Relaxed structures: Ti6NO

One point defect at a time was put into Ti6NO: O vacancy; B interstitial. The perfect cell has 64 atoms. Its lattice was held, and the atoms relaxed.

A neutral O vacancy in Ti6NO (P-31c), 64-atom cell, relaxed in r2SCAN:
{"group": "P312", "cell": {"a": 10.304, "c": 9.465}, "sites": [["N", "1e", "2/3", "1/3", 0], ["N", "1f", "2/3", "1/3", 0.5], ["N", "3j", 0.1661, 0.3323, 0], ["N", "3k", 0.1667, 0.3333, 0.5], ["O", "1d", "1/3", "2/3", 0.5], ["O", "3j", 0.5002, 0.0004, 0], ["O", "3k", 0.3334, 0.1667, 0.5], ["Ti", "6l", 0.0011, 0.1709, 0.6298], ["Ti", "6l", 0.0015, 0.3298, 0.3701], ["Ti", "6l", 0.0035, 0.1688, 0.1316], ["Ti", "6l", 0.0046, 0.3347, 0.871], ["Ti", "6l", 0.1629, 0.4954, 0.1294], ["Ti", "6l", 0.17, 0.4985, 0.6307], ["Ti", "6l", 0.5008, 0.1716, 0.6307], ["Ti", "6l", 0.5057, 0.1679, 0.1307]]}

A neutral O vacancy in Ti6NO (P-31c), 64-atom cell, relaxed in PBEsol:
{"group": "P312", "cell": {"a": 10.238, "c": 9.369}, "sites": [["N", "1e", "2/3", "1/3", 0], ["N", "1f", "2/3", "1/3", 0.5], ["N", "3j", 0.1666, 0.3333, 0], ["N", "3k", 0.1658, 0.3316, 0.5], ["O", "1c", "1/3", "2/3", 0], ["O", "3j", 0.3332, 0.1666, 0], ["O", "3k", 0.5002, 0.0004, 0.5], ["Ti", "6l", 0.0012, 0.1706, 0.1288], ["Ti", "6l", 0.0015, 0.3299, 0.8709], ["Ti", "6l", 0.003, 0.1682, 0.631], ["Ti", "6l", 0.0043, 0.3345, 0.3719], ["Ti", "6l", 0.163, 0.4953, 0.6283], ["Ti", "6l", 0.1698, 0.4985, 0.1296], ["Ti", "6l", 0.5008, 0.1712, 0.1295], ["Ti", "6l", 0.5054, 0.168, 0.6297]]}

A neutral B interstitial in Ti6NO (P-31c), 64-atom cell, relaxed in r2SCAN:
{"group": "P312", "cell": {"a": 10.304, "c": 9.465}, "sites": [["B", "1c", "1/3", "2/3", 0], ["N", "1e", "2/3", "1/3", 0], ["N", "1f", "2/3", "1/3", 0.5], ["N", "3j", 0.1654, 0.3309, 0], ["N", "3k", 0.1662, 0.3323, 0.5], ["O", "1a", 0, 0, 0], ["O", "1d", "1/3", "2/3", 0.5], ["O", "3j", 0.5009, 0.0018, 0], ["O", "3k", 0.3336, 0.1668, 0.5], ["Ti", "6l", 0.001, 0.3293, 0.3704], ["Ti", "6l", 0.0011, 0.1711, 0.6301], ["Ti", "6l", 0.0036, 0.3351, 0.8678], ["Ti", "6l", 0.0044, 0.1666, 0.1306], ["Ti", "6l", 0.1607, 0.4929, 0.1282], ["Ti", "6l", 0.1699, 0.4984, 0.6287], ["Ti", "6l", 0.5017, 0.1717, 0.6302], ["Ti", "6l", 0.5053, 0.1691, 0.1302]]}

A neutral B interstitial in Ti6NO (P-31c), 64-atom cell, relaxed in PBEsol:
{"group": "P312", "cell": {"a": 10.238, "c": 9.369}, "sites": [["B", "1d", "1/3", "2/3", 0.5], ["N", "1e", "2/3", "1/3", 0], ["N", "1f", "2/3", "1/3", 0.5], ["N", "3j", 0.1662, 0.3324, 0], ["N", "3k", 0.1656, 0.3313, 0.5], ["O", "1b", 0, 0, 0.5], ["O", "1c", "1/3", "2/3", 0], ["O", "3j", 0.3336, 0.1668, 0], ["O", "3k", 0.5007, 0.0015, 0.5], ["Ti", "6l", 0.0007, 0.3295, 0.8716], ["Ti", "6l", 0.0011, 0.1709, 0.1292], ["Ti", "6l", 0.003, 0.3345, 0.3692], ["Ti", "6l", 0.0038, 0.1664, 0.6297], ["Ti", "6l", 0.1601, 0.4923, 0.6281], ["Ti", "6l", 0.1697, 0.4984, 0.1276], ["Ti", "6l", 0.5017, 0.1713, 0.1293], ["Ti", "6l", 0.505, 0.1692, 0.6293]]}
